Relaxed point defects in MgPr2Ir2 (Immm)

Each is one defect in a periodic cell, named by the atoms that it adds and removes. Nearby atoms may have rearranged, and its site needn't be the most stable one. Unless it was free, the lattice is the bulk crystal's, which may come from another functional.

One Pr vacancy (Ir24Mg12Pr23), relaxed in r2SCAN:
59
Lattice="0 -5.995 8.7284 0 0 17.4568 -13.0715 0 34.9136" pbc="T T T"
Ir -0.085 -1.311 4.432
Pr -2.186 0 6.177
Pr -0.004 -2.99 6.908
Mg 0 0 8.718
Ir -2.174 -1.704 8.765
Pr -2.148 0 11.3
Mg -2.187 -2.992 13.088
Ir -0.085 -4.684 13.16
Pr -2.142 0 14.907
Pr -0.004 -3.005 15.637
Ir -2.174 -4.291 17.493
Ir -2.117 -1.666 17.498
Mg -4.357 0 17.468
Pr -4.357 -3.004 19.266
Pr -6.533 0 20.036
Pr -2.181 0 20.036
Mg -6.527 -3.003 21.816
Mg -2.187 -3.003 21.816
Ir -4.357 -1.305 21.834
Ir -4.357 -4.692 21.86
Pr -6.529 0 23.634
Pr -4.357 -2.997 24.412
Ir -6.597 -4.329 26.226
Ir -2.117 -4.329 26.226
Ir -6.54 -1.704 26.222
Mg -8.715 0 26.174
Mg -4.357 0 26.209
Pr -4.357 -2.991 27.994
Pr -6.567 0 28.756
Mg -6.527 -2.992 30.544
Ir -8.721 -1.339 30.484
Ir -8.629 -4.684 30.617
Ir -4.357 -4.69 30.562
Ir -4.357 -1.303 30.588
Pr -10.893 0 32.26
Pr -6.573 0 32.364
Pr -8.71 -3.005 33.093
Pr -4.357 -2.998 33.141
Ir -10.893 -1.738 34.684
Ir -6.54 -4.291 34.95
Ir -6.597 -1.666 34.955
Mg -12.947 0 34.974
Mg -8.839 0 34.974
Pr -8.797 -2.904 36.707
Ir -8.721 -4.656 39.212
Mg -10.893 -2.945 39.275
Ir -8.629 -1.311 39.346
Pr -10.893 0 40.911
Pr -8.71 -2.99 41.822
Ir -10.893 -4.257 43.412
Ir -10.893 -1.633 43.579
Pr -12.989 -3.091 45.436
Pr -8.797 -3.091 45.436
Pr -10.893 0 46.16
Ir -13.065 -1.339 47.941
Mg -10.893 -3.05 48.004
Ir -10.893 -4.362 52.308
Pr -12.989 -2.904 54.164
Ir -13.065 -4.656 56.669
